Relaxed structures from a DFT study of the reaction O-MoCl4* + H2O → O-MoCl3(OH)* + HCl (co-reactant's ligand exchange; following O-H* + MoCl5 → O-MoCl4* + HCl; the grafted Mo is bonded to one O of the surface) on hydroxylated α-Al2O3(0001), with 15.3 bridging OH per nm²

They can include metastable forms and reference structures, such as a clean host or a free molecule. Learned potentials proposed many of the starting structures, and made any amorphous part.

A slab (Al49Cl4H20MoO84, net moment 1 μB), relaxed in r2SCAN+rVV10 with the first 35 atoms held:
158
Lattice="12.5758 0 0 -6.2879 10.891 0 0 0 22.5" pbc="T T F"
Al 0.001 0 6
Al 8.085 1.556 6
Al 3.594 3.112 6
Al -0.897 4.668 6
Al 7.187 6.224 6
Al 2.696 7.78 6
Al -1.796 9.335 6
O 11.002 0.59 6.137
O 1.299 1.069 6.137
O 3.871 1.453 6.137
O 6.511 2.146 6.137
O 9.383 2.625 6.137
O -0.621 3.009 6.137
O 2.019 3.702 6.137
O 4.892 4.181 6.137
O 7.464 4.565 6.137
O -2.472 5.258 6.137
O 0.401 5.737 6.137
O 2.972 6.121 6.137
O 5.612 6.814 6.137
O -4.091 7.293 6.137
O -1.519 7.677 6.137
O 1.121 8.369 6.137
O 3.994 8.848 6.137
O 6.565 9.233 6.137
O -3.37 9.925 6.137
O -0.498 10.404 6.137
O 2.074 10.788 6.137
Al 5.39 1.038 7.002
Al 0.899 2.594 7.002
Al 8.984 4.149 7.002
Al 4.492 5.705 7.002
Al 0.001 7.261 7.002
Al -4.49 8.817 7.002
Al 3.594 10.373 7.002
Al 2.694 0.523 7.282
Al 10.78 2.073 7.278
Al 6.287 3.631 7.28
Al 1.8 5.187 7.282
Al -2.695 6.742 7.278
Al 5.39 8.299 7.282
Al 0.901 9.855 7.282
O 4.267 0.068 8.286
O 6.786 0.56 8.276
O 9.596 0.932 8.276
O -0.213 1.623 8.279
O 2.3 2.118 8.278
O 5.107 2.49 8.279
O 7.868 3.175 8.28
O 10.384 3.663 8.265
O 0.619 4.045 8.274
O 3.379 4.735 8.281
O 5.893 5.225 8.275
O 8.699 5.602 8.277
O -1.119 6.294 8.292
O 1.398 6.784 8.276
O 4.209 7.157 8.277
O 6.975 7.847 8.28
O -3.089 8.344 8.283
O -0.292 8.706 8.289
O 2.477 9.401 8.276
O 4.994 9.897 8.275
O -4.768 10.27 8.287
Al -0.889 4.65 9.141
Al -1.799 9.345 9.145
Al -0.001 0.005 9.156
Al 8.085 1.546 9.156
Al 3.596 3.116 9.16
Al 7.181 6.22 9.15
Al 2.698 7.78 9.152
Al 5.39 1.055 9.615
Al 0.907 2.594 9.618
Al 8.966 4.122 9.593
Al 4.492 5.709 9.618
Al 0.006 7.261 9.614
Al -4.5 8.831 9.613
Al 3.594 10.379 9.612
O -2.278 5.098 10.419
O -0.673 10.296 10.443
O 8.361 0.122 10.459
O 11.188 0.486 10.462
O 1.118 0.966 10.469
O 3.868 1.687 10.461
O 6.699 2.043 10.468
O 9.199 2.514 10.461
O -0.613 3.232 10.465
O 2.208 3.597 10.471
O 4.717 4.084 10.473
O 7.479 4.804 10.467
O 0.216 5.63 10.459
O 2.97 6.349 10.461
O 5.807 6.708 10.457
O 8.323 7.208 10.461
O -1.564 7.914 10.508
O 1.304 8.26 10.459
O 3.804 8.746 10.457
O 6.56 9.466 10.458
O -3.193 9.793 10.529
Al -2.675 6.637 11.245
Al 2.691 0.541 11.412
Al 10.783 2.08 11.394
Al 6.305 3.65 11.407
Al 1.806 5.191 11.402
Al 5.376 8.309 11.38
Al 0.924 9.857 11.396
Al 12.551 0.029 11.73
Al 8.064 1.576 11.732
Al 3.582 3.143 11.738
Al -0.897 4.69 11.724
Al 7.176 6.281 11.735
Al 2.674 7.799 11.728
Al -1.759 9.422 11.709
O 8.757 5.958 12.537
O -1.353 6.263 12.528
O -0.267 8.882 12.532
O 4.099 0.034 12.572
O 6.928 0.448 12.587
H 4.834 0.667 12.642
O 9.611 1.115 12.56
O -0.428 1.556 12.621
O 2.446 2.015 12.612
O 5.129 2.678 12.573
O 7.679 3.107 12.624
O -2.066 3.595 12.59
O 0.621 4.23 12.581
O 3.172 4.665 12.627
O 6.079 5.138 12.617
O 1.531 6.68 12.59
H -0.607 6.883 12.587
O 4.214 7.322 12.557
O 6.737 7.805 12.577
O 2.277 9.322 12.618
O 5.124 9.796 12.599
O -4.773 10.445 12.589
H 0.325 2.168 12.662
H 8.464 3.677 12.651
H 3.911 5.295 12.663
H 7.403 8.5 12.667
H 3.034 9.93 12.659
O -2.843 8.504 13.253
H 7.196 0.185 13.471
H 9.796 1.281 13.484
H 2.756 1.743 13.482
H 5.287 2.878 13.496
H -1.757 3.348 13.464
H 0.798 4.438 13.498
H 6.418 4.891 13.481
H 9.054 5.938 13.452
H 1.83 6.448 13.471
H 4.41 7.533 13.47
H -0.118 8.996 13.476
H 5.463 9.539 13.462
H -4.652 10.719 13.506
Mo -2.947 8.573 14.955
Cl -3.318 10.815 15.55
Cl -2.659 6.357 15.618
Cl 7.419 8.282 15.589
Cl -0.769 8.925 15.713

A slab (Al49Cl4H20MoO84, net moment 1 μB), relaxed in r2SCAN+rVV10 with the first 35 atoms held:
158
Lattice="12.5758 0 0 -6.2879 10.891 0 0 0 25" pbc="T T F"
Al 0.001 0 6
Al 8.085 1.556 6
Al 3.594 3.112 6
Al -0.897 4.668 6
Al 7.187 6.224 6
Al 2.696 7.78 6
Al -1.796 9.335 6
O 11.002 0.59 6.137
O 1.299 1.069 6.137
O 3.871 1.453 6.137
O 6.511 2.146 6.137
O 9.383 2.625 6.137
O -0.621 3.009 6.137
O 2.019 3.702 6.137
O 4.892 4.181 6.137
O 7.464 4.565 6.137
O -2.472 5.258 6.137
O 0.401 5.737 6.137
O 2.972 6.121 6.137
O 5.612 6.814 6.137
O -4.091 7.293 6.137
O -1.519 7.677 6.137
O 1.121 8.369 6.137
O 3.994 8.848 6.137
O 6.565 9.233 6.137
O -3.37 9.925 6.137
O -0.498 10.404 6.137
O 2.074 10.788 6.137
Al 5.39 1.038 7.002
Al 0.899 2.594 7.002
Al 8.984 4.149 7.002
Al 4.492 5.705 7.002
Al 0.001 7.261 7.002
Al -4.49 8.817 7.002
Al 3.594 10.373 7.002
Al 2.694 0.523 7.282
Al 10.78 2.073 7.278
Al 6.287 3.631 7.28
Al 1.8 5.187 7.282
Al -2.695 6.742 7.278
Al 5.39 8.299 7.282
Al 0.901 9.855 7.282
O 4.267 0.068 8.286
O 6.786 0.56 8.276
O 9.596 0.932 8.275
O -0.213 1.623 8.279
O 2.3 2.118 8.278
O 5.106 2.49 8.278
O 7.868 3.175 8.28
O 10.384 3.663 8.265
O 0.619 4.044 8.274
O 3.379 4.735 8.281
O 5.893 5.225 8.275
O 8.699 5.602 8.277
O -1.119 6.294 8.292
O 1.398 6.784 8.276
O 4.209 7.157 8.277
O 6.975 7.847 8.28
O -3.089 8.344 8.283
O -0.291 8.706 8.289
O 2.477 9.401 8.276
O 4.994 9.897 8.275
O -4.768 10.27 8.287
Al -0.889 4.65 9.14
Al -1.799 9.345 9.145
Al -0.001 0.005 9.156
Al 8.085 1.547 9.156
Al 3.596 3.116 9.16
Al 7.181 6.22 9.15
Al 2.698 7.78 9.152
Al 5.39 1.055 9.616
Al 0.907 2.594 9.618
Al 8.966 4.123 9.593
Al 4.492 5.709 9.617
Al 0.007 7.261 9.614
Al -4.5 8.832 9.613
Al 3.594 10.379 9.612
O -2.278 5.098 10.418
O -0.673 10.296 10.442
O 8.361 0.122 10.459
O 11.188 0.486 10.461
O 1.118 0.966 10.469
O 3.868 1.687 10.461
O 6.699 2.043 10.468
O 9.199 2.514 10.461
O -0.613 3.232 10.465
O 2.208 3.597 10.471
O 4.717 4.084 10.473
O 7.479 4.804 10.467
O 0.216 5.63 10.458
O 2.97 6.349 10.461
O 5.807 6.708 10.456
O 8.323 7.208 10.46
O -1.564 7.914 10.508
O 1.305 8.26 10.459
O 3.804 8.746 10.457
O 6.559 9.467 10.457
O -3.192 9.793 10.528
Al -2.675 6.637 11.244
Al 2.691 0.541 11.412
Al 10.783 2.08 11.394
Al 6.305 3.65 11.408
Al 1.807 5.191 11.402
Al 5.376 8.309 11.38
Al 0.923 9.856 11.396
Al 12.552 0.029 11.73
Al 8.064 1.576 11.732
Al 3.582 3.143 11.738
Al -0.897 4.69 11.723
Al 7.177 6.281 11.735
Al 2.674 7.799 11.728
Al -1.759 9.422 11.71
O 8.758 5.959 12.537
O -1.352 6.263 12.527
O -0.267 8.882 12.532
O 4.099 0.034 12.573
O 6.928 0.448 12.587
H 4.834 0.667 12.643
O 9.61 1.115 12.56
O -0.428 1.556 12.621
O 2.447 2.015 12.612
O 5.129 2.679 12.573
O 7.679 3.107 12.624
O -2.066 3.595 12.589
O 0.621 4.23 12.581
O 3.172 4.665 12.626
O 6.08 5.138 12.617
O 1.531 6.68 12.59
H -0.607 6.883 12.587
O 4.215 7.322 12.557
O 6.737 7.806 12.575
O 2.277 9.322 12.617
O 5.124 9.796 12.599
O -4.773 10.445 12.589
H 0.325 2.168 12.663
H 8.465 3.677 12.651
H 3.911 5.295 12.663
H 7.404 8.501 12.667
H 3.034 9.93 12.659
O -2.843 8.503 13.25
H 7.193 0.186 13.471
H 9.795 1.281 13.484
H 2.756 1.741 13.482
H 5.287 2.879 13.496
H -1.757 3.348 13.464
H 0.796 4.44 13.498
H 6.42 4.892 13.481
H 9.057 5.935 13.451
H 1.83 6.449 13.471
H 4.411 7.533 13.47
H -0.119 8.996 13.476
H 5.461 9.539 13.462
H -4.651 10.716 13.506
Mo -2.946 8.567 14.952
Cl -3.341 10.807 15.549
Cl -2.634 6.352 15.611
Cl 7.424 8.251 15.587
Cl -0.771 8.941 15.71

A slab (Al49Cl4H22MoO85, net moment 1 μB), relaxed in r2SCAN+rVV10 with the first 35 atoms held:
161
Lattice="12.5758 0 0 -6.2879 10.891 0 0 0 25" pbc="T T F"
Al 0.001 0 6
Al 8.085 1.556 6
Al 3.594 3.112 6
Al -0.897 4.668 6
Al 7.187 6.224 6
Al 2.696 7.78 6
Al -1.796 9.335 6
O 11.002 0.59 6.137
O 1.299 1.069 6.137
O 3.871 1.453 6.137
O 6.511 2.146 6.137
O 9.383 2.625 6.137
O -0.621 3.009 6.137
O 2.019 3.702 6.137
O 4.892 4.181 6.137
O 7.464 4.565 6.137
O -2.472 5.258 6.137
O 0.401 5.737 6.137
O 2.972 6.121 6.137
O 5.612 6.814 6.137
O -4.091 7.293 6.137
O -1.519 7.677 6.137
O 1.121 8.369 6.137
O 3.994 8.848 6.137
O 6.565 9.233 6.137
O -3.37 9.925 6.137
O -0.498 10.404 6.137
O 2.074 10.788 6.137
Al 5.39 1.038 7.002
Al 0.899 2.594 7.002
Al 8.984 4.149 7.002
Al 4.492 5.705 7.002
Al 0.001 7.261 7.002
Al -4.49 8.817 7.002
Al 3.594 10.373 7.002
Al 2.694 0.524 7.282
Al 10.781 2.073 7.278
Al 6.286 3.632 7.28
Al 1.8 5.187 7.282
Al -2.695 6.741 7.277
Al 5.389 8.299 7.283
Al 0.902 9.855 7.282
O 4.267 0.067 8.286
O 6.786 0.56 8.276
O 9.597 0.932 8.276
O -0.212 1.621 8.278
O 2.3 2.118 8.279
O 5.106 2.49 8.279
O 7.868 3.175 8.281
O 10.383 3.664 8.264
O 0.619 4.043 8.272
O 3.379 4.735 8.281
O 5.893 5.225 8.275
O 8.698 5.602 8.278
O -1.121 6.295 8.29
O 1.398 6.785 8.275
O 4.209 7.157 8.279
O 6.975 7.847 8.282
O -3.089 8.344 8.285
O -0.292 8.706 8.288
O 2.479 9.401 8.276
O 4.995 9.896 8.276
O -4.767 10.269 8.289
Al -0.888 4.65 9.139
Al -1.798 9.345 9.14
Al -0.001 0.005 9.157
Al 8.086 1.546 9.155
Al 3.595 3.117 9.161
Al 7.179 6.219 9.151
Al 2.698 7.78 9.157
Al 5.39 1.058 9.614
Al 0.907 2.595 9.619
Al 8.966 4.123 9.592
Al 4.487 5.71 9.621
Al 0.011 7.258 9.612
Al -4.501 8.832 9.613
Al 3.595 10.376 9.612
O -2.279 5.096 10.419
O 0.21 5.625 10.448
O -0.67 10.299 10.441
O 8.363 0.123 10.458
O 11.189 0.485 10.462
O 1.119 0.965 10.47
O 3.87 1.685 10.463
O 6.7 2.043 10.469
O 9.198 2.514 10.46
O -0.615 3.228 10.462
O 2.208 3.596 10.472
O 4.719 4.084 10.471
O 7.481 4.805 10.469
O 2.966 6.348 10.464
O 5.808 6.708 10.46
O 8.324 7.209 10.463
O -1.561 7.916 10.511
O 1.304 8.266 10.452
O 3.803 8.746 10.46
O 6.56 9.466 10.461
O -3.191 9.793 10.532
Al -2.671 6.635 11.237
Al 2.691 0.544 11.414
Al 10.782 2.08 11.391
Al 6.306 3.651 11.406
Al 1.799 5.186 11.423
Al 5.373 8.31 11.384
Al 0.929 9.854 11.391
Al 12.551 0.032 11.731
Al 8.063 1.575 11.729
Al 3.583 3.147 11.738
Al -0.89 4.685 11.718
Al 7.177 6.284 11.736
Al 2.67 7.787 11.738
Al -1.75 9.431 11.698
O 8.764 5.977 12.538
O -1.344 6.269 12.529
H -0.589 6.883 12.539
O -0.271 8.883 12.536
O 4.097 0.027 12.581
O 6.93 0.444 12.588
O 9.609 1.116 12.56
O -0.429 1.56 12.621
O 2.448 2.013 12.608
O 5.131 2.677 12.574
O 7.682 3.105 12.626
O -2.068 3.599 12.594
H 8.474 3.665 12.649
O 0.613 4.232 12.589
O 3.173 4.66 12.626
O 6.087 5.137 12.622
O 1.513 6.681 12.556
O 4.218 7.322 12.556
O 6.739 7.809 12.584
O 2.275 9.318 12.621
O 5.123 9.8 12.6
O -4.773 10.442 12.593
H 4.829 0.664 12.654
H 0.315 2.185 12.668
H 3.896 5.306 12.673
H 7.405 8.506 12.661
H 3.036 9.922 12.659
O -2.849 8.504 13.301
H 9.073 5.897 13.443
H 7.219 0.177 13.464
H 9.795 1.294 13.481
H 2.748 1.759 13.486
H 5.282 2.896 13.494
H -1.725 3.34 13.454
H 0.74 4.517 13.505
H 6.435 4.883 13.48
H 1.554 6.484 13.498
H 4.399 7.512 13.476
H -0.117 9.021 13.475
H 5.458 9.536 13.461
H -4.654 10.727 13.506
O 0.597 5.655 15.022
Mo -2.942 8.554 14.994
H -0.303 6.018 15.063
Cl -2.591 6.309 15.634
Cl 7.448 8.184 15.645
Cl -3.348 10.783 15.579
Cl -0.764 8.924 15.754
H 0.881 5.593 15.938

A slab (Al49Cl4H22MoO85, net moment 1 μB), relaxed in r2SCAN+rVV10 with the first 35 atoms held:
161
Lattice="12.5758 0 0 -6.2879 10.891 0 0 0 25" pbc="T T F"
Al 0.001 0 6
Al 8.085 1.556 6
Al 3.594 3.112 6
Al -0.897 4.668 6
Al 7.187 6.224 6
Al 2.696 7.78 6
Al -1.796 9.335 6
O 11.002 0.59 6.137
O 1.299 1.069 6.137
O 3.871 1.453 6.137
O 6.511 2.146 6.137
O 9.383 2.625 6.137
O -0.621 3.009 6.137
O 2.019 3.702 6.137
O 4.892 4.181 6.137
O 7.464 4.565 6.137
O -2.472 5.258 6.137
O 0.401 5.737 6.137
O 2.972 6.121 6.137
O 5.612 6.814 6.137
O -4.091 7.293 6.137
O -1.519 7.677 6.137
O 1.121 8.369 6.137
O 3.994 8.848 6.137
O 6.565 9.233 6.137
O -3.37 9.925 6.137
O -0.498 10.404 6.137
O 2.074 10.788 6.137
Al 5.39 1.038 7.002
Al 0.899 2.594 7.002
Al 8.984 4.149 7.002
Al 4.492 5.705 7.002
Al 0.001 7.261 7.002
Al -4.49 8.817 7.002
Al 3.594 10.373 7.002
Al 2.694 0.524 7.282
Al 10.78 2.073 7.278
Al 6.287 3.631 7.279
Al 1.8 5.187 7.282
Al -2.695 6.742 7.278
Al 5.39 8.299 7.282
Al 0.901 9.856 7.282
O 4.267 0.068 8.285
O 6.786 0.559 8.275
O 9.596 0.931 8.275
O -0.213 1.622 8.279
O 2.299 2.119 8.278
O 5.105 2.491 8.276
O 7.87 3.175 8.278
O 10.384 3.663 8.265
O 0.618 4.045 8.275
O 3.379 4.736 8.281
O 5.892 5.226 8.275
O 8.7 5.603 8.276
O -1.118 6.294 8.294
O 1.398 6.785 8.278
O 4.209 7.157 8.278
O 6.975 7.846 8.28
O -3.087 8.344 8.284
O -0.291 8.705 8.291
O 2.478 9.399 8.276
O 4.994 9.896 8.275
O -4.768 10.269 8.287
Al -0.89 4.65 9.142
Al 7.184 6.219 9.149
Al -1.799 9.347 9.144
Al -0.001 0.004 9.155
Al 8.085 1.547 9.158
Al 3.595 3.116 9.159
Al 2.698 7.781 9.15
Al 5.39 1.056 9.615
Al 0.905 2.593 9.619
Al 8.966 4.119 9.594
Al 4.493 5.71 9.617
Al 0.007 7.262 9.618
Al -4.499 8.831 9.612
Al 3.594 10.378 9.611
O -2.277 5.096 10.417
O -0.677 10.295 10.439
O 8.361 0.118 10.456
O 11.189 0.483 10.462
O 1.119 0.964 10.467
O 3.868 1.688 10.46
O 6.7 2.049 10.456
O 9.199 2.511 10.461
O -0.613 3.23 10.468
O 2.206 3.597 10.472
O 4.715 4.085 10.471
O 7.476 4.805 10.46
O 0.215 5.63 10.462
O 2.969 6.348 10.461
O 5.809 6.71 10.46
O 8.323 7.21 10.462
O -1.561 7.912 10.518
O 1.305 8.264 10.467
O 3.806 8.745 10.46
O 6.559 9.462 10.458
O -3.19 9.792 10.526
Al -2.675 6.632 11.245
Al 2.693 0.543 11.409
Al 10.778 2.075 11.403
Al 6.306 3.648 11.401
Al 1.803 5.189 11.403
Al 5.382 8.308 11.386
Al 0.92 9.871 11.401
Al 12.554 0.028 11.726
Al 8.056 1.573 11.737
Al 3.583 3.145 11.737
Al -0.9 4.683 11.726
Al 7.173 6.279 11.733
Al 2.68 7.79 11.72
Al -1.758 9.423 11.708
O 8.753 5.936 12.518
O -1.363 6.25 12.539
O -0.262 8.894 12.544
O 4.092 0.033 12.576
O 6.919 0.451 12.564
H 4.839 0.655 12.639
O 9.605 1.11 12.559
O -0.425 1.55 12.622
O 2.445 2.017 12.611
O 5.129 2.679 12.569
O 7.676 3.111 12.617
O -2.068 3.587 12.589
H 8.462 3.678 12.645
O 0.62 4.233 12.585
O 3.171 4.666 12.626
O 6.075 5.136 12.614
O 1.534 6.684 12.595
H -0.615 6.865 12.617
O 4.22 7.318 12.555
O 6.743 7.797 12.604
O 2.306 9.32 12.622
O 5.129 9.794 12.599
H 3.064 9.934 12.619
O -4.764 10.438 12.568
H 0.327 2.164 12.664
H 3.914 5.292 12.661
H 7.412 8.493 12.681
O -2.806 8.48 13.267
H 9.007 5.926 13.445
H 7.102 0.244 13.501
H 9.749 1.236 13.497
H 2.767 1.748 13.476
H 5.304 2.863 13.492
H -1.774 3.336 13.468
H 0.786 4.448 13.503
H 6.421 4.883 13.473
H 1.836 6.436 13.472
H 4.423 7.515 13.47
H -0.12 9.05 13.482
H 5.459 9.546 13.468
H -4.675 10.637 13.506
H 1.82 9.688 14.386
Mo -2.806 8.473 14.972
O 1.437 10.349 14.993
Cl -0.675 7.663 15.542
Cl -4.92 9.287 15.557
H 0.829 9.875 15.572
Cl -3.584 6.397 15.681
Cl -2.012 10.499 15.756

A slab (Al49Cl4H22MoO85, net moment 1 μB), relaxed in r2SCAN+rVV10 with the first 35 atoms held:
161
Lattice="12.5758 0 0 -6.2879 10.891 0 0 0 25" pbc="T T F"
Al 0.001 0 6
Al 8.085 1.556 6
Al 3.594 3.112 6
Al -0.897 4.668 6
Al 7.187 6.224 6
Al 2.696 7.78 6
Al -1.796 9.335 6
O 11.002 0.59 6.137
O 1.299 1.069 6.137
O 3.871 1.453 6.137
O 6.511 2.146 6.137
O 9.383 2.625 6.137
O -0.621 3.009 6.137
O 2.019 3.702 6.137
O 4.892 4.181 6.137
O 7.464 4.565 6.137
O -2.472 5.258 6.137
O 0.401 5.737 6.137
O 2.972 6.121 6.137
O 5.612 6.814 6.137
O -4.091 7.293 6.137
O -1.519 7.677 6.137
O 1.121 8.369 6.137
O 3.994 8.848 6.137
O 6.565 9.233 6.137
O -3.37 9.925 6.137
O -0.498 10.404 6.137
O 2.074 10.788 6.137
Al 5.39 1.038 7.002
Al 0.899 2.594 7.002
Al 8.984 4.149 7.002
Al 4.492 5.705 7.002
Al 0.001 7.261 7.002
Al -4.49 8.817 7.002
Al 3.594 10.373 7.002
Al 2.694 0.523 7.283
Al 10.781 2.072 7.278
Al 6.287 3.631 7.28
Al 1.8 5.187 7.282
Al -2.695 6.742 7.277
Al 5.389 8.299 7.283
Al 0.902 9.855 7.282
O 4.267 0.068 8.287
O 6.785 0.56 8.276
O 9.596 0.932 8.274
O -0.211 1.622 8.278
O 2.3 2.118 8.28
O 5.106 2.491 8.28
O 7.868 3.175 8.28
O 10.384 3.663 8.263
O 0.62 4.044 8.274
O 3.38 4.734 8.281
O 5.892 5.227 8.278
O 8.699 5.603 8.277
O -1.119 6.294 8.292
O 1.398 6.784 8.275
O 4.211 7.156 8.278
O 6.975 7.846 8.281
O -3.088 8.344 8.284
O -0.293 8.706 8.289
O 2.476 9.401 8.274
O 4.995 9.896 8.274
O -4.768 10.268 8.29
Al -0.888 4.648 9.138
Al 7.182 6.221 9.148
Al -1.799 9.346 9.144
Al -0.003 0.004 9.16
Al 8.086 1.546 9.155
Al 3.596 3.117 9.161
Al 2.698 7.781 9.152
Al 5.39 1.058 9.616
Al 0.907 2.59 9.619
Al 8.966 4.121 9.591
Al 4.491 5.713 9.621
Al 0.008 7.259 9.614
Al -4.501 8.833 9.613
Al 3.595 10.377 9.611
O -2.278 5.095 10.414
O 3.8 8.741 10.448
O -0.673 10.3 10.445
O 8.361 0.125 10.455
O 11.19 0.488 10.453
O 1.118 0.962 10.471
O 3.869 1.687 10.466
O 6.699 2.047 10.467
O 9.199 2.514 10.459
O -0.612 3.229 10.464
O 2.208 3.596 10.472
O 4.717 4.086 10.474
O 7.478 4.806 10.464
O 0.216 5.626 10.456
O 2.967 6.346 10.46
O 5.809 6.714 10.471
O 8.325 7.211 10.464
O -1.558 7.915 10.514
O 1.302 8.26 10.456
O 6.557 9.457 10.464
O -3.187 9.791 10.528
Al -2.669 6.633 11.24
Al 2.688 0.539 11.412
Al 10.784 2.075 11.392
Al 6.304 3.652 11.408
Al 1.805 5.191 11.405
Al 5.361 8.312 11.401
Al 0.931 9.859 11.391
Al 12.546 0.019 11.737
Al 8.064 1.58 11.73
Al 3.582 3.145 11.739
Al -0.897 4.682 11.719
Al 7.18 6.28 11.728
Al 2.674 7.796 11.726
Al -1.749 9.426 11.708
O 8.761 5.936 12.523
O -1.355 6.252 12.52
O -0.256 8.887 12.542
O 4.082 0.027 12.588
O 6.926 0.452 12.582
O 9.608 1.116 12.557
O -0.427 1.549 12.623
O 2.44 2.015 12.609
O 5.127 2.683 12.578
O 7.678 3.111 12.622
O -2.064 3.587 12.586
H 8.463 3.682 12.649
O 0.618 4.228 12.584
O 3.169 4.665 12.628
O 6.084 5.146 12.622
O 1.524 6.68 12.585
H -0.604 6.864 12.595
O 4.206 7.333 12.571
O 6.779 7.812 12.612
H 7.433 8.531 12.613
O 2.278 9.325 12.608
O 5.107 9.798 12.568
H 3.041 9.927 12.643
O -4.767 10.423 12.57
H 4.82 0.656 12.666
H 0.326 2.161 12.663
H 3.899 5.305 12.678
O -2.776 8.472 13.284
H 7.186 0.199 13.471
H 9.793 1.276 13.482
H 2.746 1.75 13.481
H 5.286 2.892 13.498
H -1.75 3.337 13.458
H 0.785 4.46 13.498
H 6.428 4.89 13.481
H 8.991 5.977 13.454
H 1.808 6.469 13.477
H 4.332 7.574 13.498
H -0.086 9.074 13.469
H 5.247 9.565 13.499
H -4.657 10.62 13.507
H 6.157 7.952 14.332
O 5.428 8.29 14.891
Mo -2.668 8.483 14.984
Cl -1.102 10.128 15.516
Cl 8.395 6.82 15.649
Cl -1.023 6.994 15.631
H 5.805 8.4 15.768
Cl -4.263 10.013 15.76

A slab (Al49Cl4H20MoO84, net moment 1 μB), relaxed in r2SCAN+rVV10 with the first 35 atoms held:
158
Lattice="12.5758 0 0 -6.2879 10.891 0 0 0 25" pbc="T T F"
Al 0.001 0 6
Al 8.085 1.556 6
Al 3.594 3.112 6
Al -0.897 4.668 6
Al 7.187 6.224 6
Al 2.696 7.78 6
Al -1.796 9.335 6
O 11.002 0.59 6.137
O 1.299 1.069 6.137
O 3.871 1.453 6.137
O 6.511 2.146 6.137
O 9.383 2.625 6.137
O -0.621 3.009 6.137
O 2.019 3.702 6.137
O 4.892 4.181 6.137
O 7.464 4.565 6.137
O -2.472 5.258 6.137
O 0.401 5.737 6.137
O 2.972 6.121 6.137
O 5.612 6.814 6.137
O -4.091 7.293 6.137
O -1.519 7.677 6.137
O 1.121 8.369 6.137
O 3.994 8.848 6.137
O 6.565 9.233 6.137
O -3.37 9.925 6.137
O -0.498 10.404 6.137
O 2.074 10.788 6.137
Al 5.39 1.038 7.002
Al 0.899 2.594 7.002
Al 8.984 4.149 7.002
Al 4.492 5.705 7.002
Al 0.001 7.261 7.002
Al -4.49 8.817 7.002
Al 3.594 10.373 7.002
Al 2.694 0.523 7.282
Al 10.78 2.073 7.278
Al 6.287 3.631 7.28
Al 1.8 5.187 7.282
Al -2.695 6.742 7.278
Al 5.39 8.299 7.283
Al 0.901 9.855 7.283
O 4.268 0.068 8.287
O 6.786 0.56 8.276
O 9.596 0.931 8.275
O -0.213 1.622 8.277
O 2.3 2.118 8.278
O 5.106 2.491 8.279
O 7.868 3.175 8.28
O 10.383 3.663 8.264
O 0.618 4.044 8.273
O 3.379 4.735 8.281
O 5.892 5.226 8.276
O 8.699 5.602 8.277
O -1.119 6.294 8.292
O 1.398 6.784 8.276
O 4.21 7.157 8.279
O 6.975 7.846 8.28
O -3.088 8.344 8.284
O -0.292 8.706 8.291
O 2.478 9.4 8.277
O 4.993 9.896 8.274
O -4.768 10.269 8.287
Al -0.89 4.65 9.139
Al -1.799 9.346 9.147
Al -0.002 0.004 9.154
Al 8.085 1.546 9.156
Al 3.596 3.117 9.16
Al 7.182 6.22 9.15
Al 2.698 7.78 9.154
Al 5.39 1.056 9.616
Al 0.906 2.594 9.617
Al 8.965 4.122 9.592
Al 4.491 5.71 9.618
Al 0.007 7.261 9.616
Al -4.499 8.832 9.612
Al 3.594 10.377 9.612
O -2.279 5.096 10.415
O -0.674 10.299 10.448
O 8.361 0.123 10.458
O 11.188 0.484 10.46
O 1.117 0.965 10.464
O 3.868 1.687 10.462
O 6.699 2.046 10.467
O 9.199 2.513 10.46
O -0.613 3.23 10.464
O 2.207 3.597 10.471
O 4.716 4.085 10.473
O 7.477 4.805 10.464
O 0.216 5.628 10.456
O 2.97 6.349 10.463
O 5.808 6.711 10.462
O 8.323 7.211 10.465
O -1.559 7.914 10.515
O 1.304 8.262 10.46
O 3.805 8.746 10.459
O 6.557 9.462 10.455
O -3.186 9.793 10.523
Al -2.675 6.633 11.246
Al 2.689 0.539 11.407
Al 10.783 2.077 11.394
Al 6.304 3.651 11.407
Al 1.805 5.191 11.404
Al 5.378 8.31 11.388
Al 0.926 9.859 11.396
Al 12.553 0.028 11.725
Al 8.064 1.58 11.731
Al 3.581 3.142 11.737
Al -0.898 4.684 11.719
Al 7.172 6.284 11.735
Al 2.675 7.8 11.73
Al -1.756 9.421 11.713
O 8.753 5.93 12.526
O -1.358 6.251 12.521
O -0.259 8.889 12.547
O 4.081 0.03 12.583
O 6.926 0.452 12.583
O 9.609 1.114 12.56
O -0.425 1.551 12.62
O 2.438 2.016 12.606
O 5.126 2.678 12.574
O 7.678 3.11 12.623
O -2.064 3.586 12.586
O 0.619 4.232 12.584
O 3.17 4.663 12.627
O 6.076 5.139 12.618
O 1.528 6.682 12.586
H -0.611 6.867 12.6
O 4.217 7.323 12.559
O 6.746 7.806 12.605
O 2.28 9.324 12.618
O 5.124 9.798 12.596
O -4.767 10.432 12.56
H 4.818 0.66 12.66
H 0.328 2.163 12.662
H 8.457 3.687 12.651
H 3.91 5.292 12.665
H 7.418 8.503 12.662
H 3.035 9.935 12.658
O -2.794 8.472 13.25
H 7.175 0.205 13.477
H 9.789 1.289 13.483
H 2.741 1.748 13.478
H 5.287 2.883 13.495
H -1.75 3.341 13.46
H 0.784 4.456 13.499
H 6.423 4.891 13.478
H 8.968 5.995 13.46
H 1.8 6.466 13.48
H 4.412 7.517 13.476
H -0.099 9.072 13.477
H 5.448 9.547 13.466
H -4.646 10.625 13.497
Mo -2.723 8.491 14.957
Cl -1.173 10.142 15.525
Cl 8.347 6.838 15.616
Cl -1.069 7.013 15.62
Cl -4.343 10.021 15.686
